Relaxed crystal structures

Sc3InO2 (Pmmn), relaxed in r2SCAN+rVV10:
{"group": "Pmmn", "origin": 2, "cell": {"a": 3.5, "b": 10.62, "c": 5.737}, "sites": [["Sc", "2a", 0.25, 0.25, 0.1902], ["Sc", "4e", 0.25, 0.0221, 0.7719], ["In", "2b", 0.25, 0.75, 0.3747], ["O", "4e", 0.25, 0.064, 0.1238]]}

ScZrBi (I4/mmm), relaxed in r2SCAN+rVV10:
{"group": "I4/mmm", "cell": {"a": 4.22, "c": 16.15}, "sites": [["Sc", "4e", 0, 0, 0.1716], ["Zr", "4c", 0, 0.5, 0], ["Bi", "4e", 0, 0, 0.357]]}

ScVSi (Pmmn), relaxed in r2SCAN+rVV10:
{"group": "Pmmn", "origin": 2, "cell": {"a": 3.55, "b": 3.869, "c": 7.177}, "sites": [["Sc", "2a", 0.25, 0.25, 0.352], ["V", "2b", 0.25, 0.75, 0.9921], ["Si", "2a", 0.25, 0.25, 0.7577]]}

Sc2Mg2Ni (I4/mmm), relaxed in r2SCAN+rVV10:
{"group": "I4/mmm", "cell": {"a": 3.198, "c": 19.488}, "sites": [["Sc", "4e", 0, 0, 0.4231], ["Mg", "4e", 0, 0, 0.1957], ["Ni", "2a", 0, 0, 0]]}

Sc3PdAl3Ge2 (P-62m), relaxed in r2SCAN+rVV10:
{"group": "P-62m", "cell": {"a": 6.663, "c": 4.06}, "sites": [["Sc", "3f", 0.4178, 0, 0], ["Pd", "1a", 0, 0, 0], ["Al", "3g", 0.7606, 0, 0.5], ["Ge", "2d", "1/3", "2/3", 0.5]]}

Sc3PdAl3Si2 (P-62m), relaxed in r2SCAN+rVV10:
{"group": "P-62m", "cell": {"a": 6.597, "c": 4.051}, "sites": [["Sc", "3f", 0.4208, 0, 0], ["Pd", "1a", 0, 0, 0], ["Al", "3g", 0.7568, 0, 0.5], ["Si", "2d", "1/3", "2/3", 0.5]]}
